Relaxed surfaces of MgCo2O4 (P4122)

Miller indices refer to the conventional cell with roughly a = 5.8 Å, c = 8.2 Å. A slab's termination, or an adsorbate's site, needn't be the most stable one. Unless it was free, the lattice is the bulk crystal's, which may come from another functional.

A (001) slab (32 Co, 16 Mg and 64 O atoms, net moment 4 μB), relaxed in r2SCAN:
112
Lattice="8.1801 0 0 -0.0095 8.1801 0 0 0 30.4664" pbc="T T F"
Co 2.696 7.391 7.815
O 1.038 3.238 8.027
O 4.981 7.332 7.982
O 4.963 2.747 8.121
O 2.925 5.247 8.098
O 0.88 6.941 8.058
O 6.965 0.939 8.23
O 3.181 1.005 8.25
Mg 2.998 3.101 8.164
Mg 7.03 7.108 8.173
Co 5.148 1.023 8.271
Co 0.947 5.06 8.251
O 7.304 5.109 8.354
Co 0.025 2.082 9.06
Co 4.205 6.024 9.186
O 1.154 1.011 10.126
O 4.965 0.996 10.111
Mg 5.169 3.037 10.143
O 0.905 5.12 10.13
Co 3.07 1.019 10.165
O 3.093 2.932 10.201
O 5.305 5.042 10.201
Co 7.199 5.08 10.201
O 7.14 6.989 10.232
Mg 0.983 7.163 10.17
O 3.045 7.28 10.228
O 7.196 3.176 10.304
Co 6.179 0 11.229
Co 2.092 4.083 11.225
O 3.067 0.907 12.071
O 7.172 4.983 12.123
Mg 1.041 1.071 12.184
O 7.184 1.184 12.195
O 5.259 3.092 12.216
Co 7.175 3.094 12.211
Mg 5.145 5.137 12.232
O 3.094 5.282 12.184
O 1.151 7.204 12.213
Co 3.062 7.19 12.183
O 0.887 3.096 12.331
O 4.959 7.177 12.31
Co 4.072 2.087 13.205
Co 8.166 6.183 13.22
O 7.26 3.096 14.115
O 3.161 7.194 14.087
Mg 7.109 1.059 14.232
O 0.972 1.19 14.245
Co 0.973 3.099 14.229
O 2.888 3.11 14.191
Mg 3.01 5.156 14.227
Co 5.054 7.192 14.217
O 6.967 7.197 14.195
O 5.066 0.903 14.335
O 0.974 4.991 14.343
O 5.049 5.277 14.26
Co 1.987 0.004 15.222
Co 6.072 4.087 15.236
O 0.977 3.19 16.134
O 5.063 7.28 16.122
Co 5.07 0.997 16.24
O 5.059 2.906 16.225
Mg 3.014 3.03 16.233
Co 0.97 5.088 16.241
O 0.959 7 16.205
Mg 7.094 7.116 16.238
O 6.983 0.984 16.271
O 2.883 5.079 16.266
O 3.174 0.997 16.352
O 7.252 5.084 16.363
Co 8.16 2.005 17.264
Co 4.072 6.089 17.251
O 4.979 0.991 18.14
O 0.87 5.095 18.142
O 1.177 0.992 18.235
Mg 1.051 7.136 18.236
Co 3.09 0.996 18.26
O 3.087 2.906 18.271
Mg 5.119 3.026 18.28
O 5.245 5.073 18.254
Co 7.16 5.079 18.271
O 7.187 6.988 18.286
O 7.146 3.184 18.389
O 3.081 7.287 18.358
Co 2.069 4.096 19.232
Co 6.167 8.179 19.246
O 3.099 0.919 20.178
O 7.141 4.996 20.197
Mg 1.08 1.075 20.301
O 7.203 1.155 20.276
O 0.873 3.101 20.303
O 5.233 3.069 20.342
Co 7.165 3.081 20.289
Mg 5.086 5.101 20.302
O 3.061 5.259 20.264
O 1.212 7.232 20.277
Co 3.1 7.184 20.276
O 4.995 7.16 20.351
Co 0.1 6.232 21.272
Co 4.101 2.028 21.418
O 3.218 7.134 22.136
O 7.256 3.105 22.218
Co 5.039 7.204 22.224
Mg 7.061 1 22.287
Co 1.04 3.043 22.286
O 2.876 3.135 22.314
Mg 2.962 5.146 22.309
O 5.109 0.85 22.428
O 0.862 1.344 22.382
O 5.02 5.313 22.416
O 7.009 7.042 22.386
O 0.89 4.922 22.523
Co 6.846 4.933 22.707

A (112) slab (32 Co, 16 Mg and 64 O atoms, net moment 6 μB), relaxed in r2SCAN:
112
Lattice="8.1801 0 0 0.0095 11.4931 0 0 0 26.005" pbc="T T F"
O 5.031 10.893 7.216
O 5.343 7.764 7.301
O 0.696 7.979 7.307
Mg 3.115 10.664 7.315
Co 7.068 7.909 7.38
O 1.091 10.724 7.466
O 7.286 6.36 8.582
Co 4.118 7.8 8.602
O 2.896 9.212 8.629
Co 6.026 10.825 8.624
O 2.862 0.648 8.676
O 2.991 3.616 8.688
O 3.091 6.28 8.693
Mg 1.17 6.6 8.694
Co 0.956 9.301 8.654
O 7.229 9.318 8.699
Co 0.943 0.496 8.78
O 7.333 0.694 8.788
O 7.28 3.406 8.755
Co 3.875 2.104 8.984
Mg 1.05 3.49 8.969
Co 6.352 4.903 8.952
Co 3.092 5.001 10.038
O 1.042 10.639 10.029
O 0.895 1.919 10.083
O 5.263 2.036 10.122
Co 7.188 2.019 10.094
O 1.184 5.08 10.058
Mg 7.118 7.883 10.147
O 0.948 7.997 10.077
O 5.003 5.031 10.185
Mg 3.062 10.594 10.153
O 5.065 10.566 10.24
O 5.101 7.813 10.287
O 3.077 3.592 11.407
O 3.183 6.298 11.436
O 7.172 0.783 11.544
O 7.186 3.326 11.528
Co 5.076 6.391 11.547
O 6.983 6.387 11.54
Mg 5.151 0.568 11.59
Co 2.104 2.038 11.596
Mg 5.136 3.513 11.564
Co 8.174 4.967 11.556
Co 2 7.796 11.574
Co 5.079 9.213 11.589
Co 8.17 10.633 11.626
O 3.097 0.5 11.69
O 6.985 9.238 11.665
O 3.187 9.283 11.693
O 5.07 7.771 12.843
O 5.057 5.036 12.897
O 4.981 10.549 12.946
O 5.27 2.072 12.976
Co 7.183 2.065 12.961
Mg 3.017 4.948 12.951
O 1.178 10.616 13.039
Co 3.089 10.629 13.04
O 0.89 2.137 13.061
O 0.969 7.646 13.11
Mg 7.107 7.747 13.059
O 0.988 4.907 13.165
O 7.193 0.69 14.304
O 7.278 3.398 14.322
O 3.088 0.42 14.449
Mg 1.063 0.619 14.424
Co 4.076 2.052 14.388
Co 0.995 3.464 14.42
O 2.895 3.456 14.353
Co 6.093 4.89 14.428
Co 6.201 10.647 14.405
Co 0.973 6.297 14.463
O 2.883 6.312 14.486
Co 4.074 7.734 14.47
Mg 1.051 9.169 14.458
O 3.094 9.37 14.476
O 7.267 6.387 14.572
O 7.168 9.091 14.602
O 1.005 4.868 15.712
O 0.97 2.113 15.775
O 0.888 7.647 15.811
Mg 7.149 2.075 15.851
O 5.051 4.679 15.931
Mg 3.035 4.81 15.861
O 1.197 10.659 15.903
Co 3.123 10.683 15.912
O 5.003 10.782 15.915
O 5.139 2.044 15.991
O 5.264 7.619 15.951
Co 7.176 7.686 15.969
Co 2.338 7.81 16.955
Mg 5.139 9.211 17.043
Co 8.007 10.554 17.057
O 3.255 0.52 17.207
Co 5.058 0.686 17.232
O 6.975 0.529 17.334
O 3.151 3.361 17.323
Mg 5.238 6.097 17.294
O 7.168 6.389 17.303
O 7.085 9.06 17.318
O 3.218 9.345 17.282
Co 1.919 1.856 17.394
Co 5.061 3.376 17.356
O 6.998 3.467 17.394
Co 0.018 4.895 17.359
O 3.216 6.27 17.429
O 5.198 1.959 18.549
Co 2.987 4.786 18.579
Mg 7.214 1.994 18.696
O 4.757 4.691 18.699
O 1.288 4.853 18.667
O 0.947 1.747 18.815

A (112) slab (32 Co, 16 Mg and 64 O atoms, net moment 7.3 μB), relaxed in r2SCAN:
112
Lattice="8.1801 0 0 0.0095 11.4931 0 0 0 26.005" pbc="T T F"
O 5.046 10.902 7.21
O 5.343 7.782 7.292
O 0.7 7.985 7.302
Mg 3.134 10.669 7.318
Co 7.07 7.904 7.373
O 1.098 10.725 7.474
O 7.288 6.36 8.572
Co 4.121 7.797 8.597
O 2.899 9.218 8.626
Co 0.959 9.306 8.647
Co 6.03 10.821 8.625
O 2.862 0.65 8.671
O 2.99 3.617 8.687
O 3.097 6.281 8.686
Mg 1.173 6.599 8.689
O 7.236 9.317 8.694
Co 0.94 0.499 8.774
O 7.332 0.695 8.781
O 7.282 3.402 8.755
Co 3.875 2.108 8.985
Mg 1.05 3.494 8.976
Co 6.361 4.902 8.96
Co 3.092 5.004 10.035
O 1.188 5.088 10.046
O 1.042 10.643 10.023
O 0.897 1.914 10.079
O 5.264 2.035 10.12
Co 7.188 2.017 10.095
Mg 7.124 7.877 10.146
O 0.955 8.002 10.067
O 5.006 5.028 10.181
Mg 3.062 10.598 10.154
O 5.066 10.572 10.234
O 5.105 7.816 10.276
O 3.077 3.597 11.405
O 3.185 6.3 11.43
O 7.17 0.782 11.545
O 7.178 3.318 11.525
Co 5.082 6.393 11.538
O 6.987 6.396 11.53
Mg 5.149 0.57 11.59
Co 2.102 2.041 11.597
Mg 5.138 3.516 11.565
Co 8.179 4.96 11.564
Co 2.004 7.793 11.571
Co 5.085 9.215 11.58
Co 8.169 10.635 11.62
O 3.098 0.501 11.689
O 6.988 9.242 11.658
O 3.189 9.282 11.689
O 5.087 7.773 12.824
O 5.066 5.042 12.897
O 4.98 10.547 12.943
O 5.265 2.071 12.975
Co 7.179 2.065 12.962
Mg 3.022 4.951 12.955
O 1.176 10.621 13.033
Co 3.088 10.627 13.037
O 0.887 2.142 13.062
O 0.976 7.64 13.109
Mg 7.115 7.736 13.052
O 0.995 4.915 13.182
O 7.187 0.691 14.31
O 7.273 3.402 14.319
Mg 1.056 0.624 14.417
Co 4.068 2.051 14.383
O 2.893 3.449 14.354
Co 0.99 3.469 14.429
Co 6.089 4.897 14.437
Co 4.089 7.727 14.439
Mg 1.05 9.171 14.437
Co 6.201 10.645 14.4
O 3.081 0.412 14.455
Co 0.987 6.291 14.474
O 2.893 6.289 14.48
O 3.082 9.367 14.476
O 7.276 6.387 14.581
O 7.169 9.09 14.596
O 1.008 4.869 15.729
O 0.96 2.108 15.776
Mg 7.135 2.088 15.848
O 0.92 7.667 15.824
O 5.049 4.676 15.949
Mg 3.035 4.819 15.867
O 1.186 10.652 15.897
Co 3.11 10.675 15.9
O 4.994 10.776 15.924
O 5.12 2.037 15.99
O 5.28 7.598 15.96
Co 7.177 7.677 15.971
Co 2.297 7.784 17.009
Mg 5.152 9.192 17.022
Co 7.986 10.571 17.034
O 3.238 0.503 17.213
Co 5.037 0.685 17.233
O 3.201 9.294 17.233
O 6.956 0.536 17.343
O 3.15 3.367 17.301
Mg 5.259 6.083 17.326
O 7.185 6.396 17.317
O 7.091 9.066 17.319
Co 1.916 1.868 17.383
Co 5.038 3.373 17.368
O 6.983 3.46 17.385
Co 0.026 4.883 17.407
O 3.219 6.321 17.434
O 5.184 1.959 18.529
Mg 7.222 2.011 18.69
O 4.793 4.688 18.72
Co 2.971 4.752 18.659
O 1.241 4.882 18.715
O 0.953 1.755 18.811
